Relaxed structures: Sr2IrInO6

Biaxial strain was applied to Sr2IrInO6 in the (001) plane. Positive strain is tensile. Indices refer to the conventional cell of the ordered crystal (C2/m). The atoms and the rest of the lattice relaxed, so that the only stress is the imposed one.

Sr2IrInO6 (C2/m), -0.75% biaxial strain in the (001) plane, spin-polarized, relaxed in r2SCAN (VASP):
{"group": "C2/m", "cell": {"a": 9.774, "b": 5.625, "c": 5.813, "beta": 124.81}, "sites": [["In", "2a", 0, 0, 0], ["Ir", "2d", 0, 0.5, 0.5], ["O", "4i", 0.239, 0.5, 0.8186], ["O", "8j", 0.0447, 0.257, 0.3067], ["Sr", "4i", 0.2458, 0, 0.7392]]}

Sr2IrInO6 (C2/m), -0.75% biaxial strain in the (001) plane, spin-polarized, relaxed in PBEsol (VASP):
{"group": "C2/m", "cell": {"a": 9.709, "b": 5.607, "c": 5.798, "beta": 124.68}, "sites": [["In", "2a", 0, 0, 0], ["Ir", "2d", 0, 0.5, 0.5], ["O", "4i", 0.2374, 0.5, 0.8227], ["O", "8j", 0.0484, 0.2562, 0.3115], ["Sr", "4i", 0.2454, 0, 0.7366]]}

Sr2IrInO6 (C2/m), +0.75% biaxial strain in the (001) plane, spin-polarized, relaxed in r2SCAN (VASP):
{"group": "C2/m", "cell": {"a": 9.92, "b": 5.71, "c": 5.777, "beta": 125.61}, "sites": [["In", "2a", 0, 0, 0], ["Ir", "2d", 0, 0.5, 0.5], ["O", "4i", 0.2405, 0.5, 0.6624], ["O", "8j", 0.0434, 0.2583, 0.7805], ["Sr", "4i", 0.2498, 0, 0.7577]]}

Sr2IrInO6 (C2/m), +0.75% biaxial strain in the (001) plane, spin-polarized, relaxed in PBEsol (VASP):
{"group": "C2/m", "cell": {"a": 9.856, "b": 5.692, "c": 5.763, "beta": 125.5}, "sites": [["In", "2a", 0, 0, 0], ["Ir", "2d", 0, 0.5, 0.5], ["O", "4i", 0.2387, 0.5, 0.8224], ["O", "8j", 0.047, 0.2586, 0.3096], ["Sr", "4i", 0.2489, 0, 0.7389]]}

Sr2IrInO6 (C2/m), +1.5% biaxial strain in the (001) plane, spin-polarized, relaxed in r2SCAN (VASP):
{"group": "C2/m", "cell": {"a": 9.86, "b": 5.753, "c": 5.759, "beta": 124.91}, "sites": [["In", "2a", 0, 0, 0], ["Ir", "2d", 0, 0.5, 0.5], ["O", "4i", 0.2411, 0.5, 0.664], ["O", "8j", 0.0428, 0.2592, 0.7799], ["Sr", "4i", 0.2483, 0.5, 0.24]]}

Sr2IrInO6 (C2/m), +1.5% biaxial strain in the (001) plane, spin-polarized, relaxed in PBEsol (VASP):
{"group": "C2/m", "cell": {"a": 9.839, "b": 5.734, "c": 5.747, "beta": 125.19}, "sites": [["In", "2a", 0, 0, 0], ["Ir", "2d", 0, 0.5, 0.5], ["O", "4i", 0.2393, 0.5, 0.6562], ["O", "8j", 0.0464, 0.2598, 0.7841], ["Sr", "4i", 0.2493, 0.5, 0.2388]]}

Sr2IrInO6 (C2/m), +1.5% biaxial strain in the (001) plane, other dimensions held, spin-polarized, relaxed in r2SCAN (VASP):
{"group": "C2/m", "cell": {"a": 9.995, "b": 5.753, "c": 5.826, "beta": 125.61}, "sites": [["In", "2a", 0, 0, 0], ["Ir", "2d", 0, 0.5, 0.5], ["O", "4i", 0.2405, 0.5, 0.8187], ["O", "8j", 0.0432, 0.2586, 0.3074], ["Sr", "4i", 0.2495, 0, 0.7412]]}

Sr2IrInO6 (C2/m), +1.5% biaxial strain in the (001) plane, other dimensions held, spin-polarized, relaxed in PBEsol (VASP):
{"group": "C2/m", "cell": {"a": 9.929, "b": 5.734, "c": 5.809, "beta": 125.5}, "sites": [["In", "2a", 0, 0, 0], ["Ir", "2d", 0, 0.5, 0.5], ["O", "4i", 0.2382, 0.5, 0.8216], ["O", "8j", 0.0469, 0.259, 0.3101], ["Sr", "4i", 0.2486, 0, 0.7382]]}
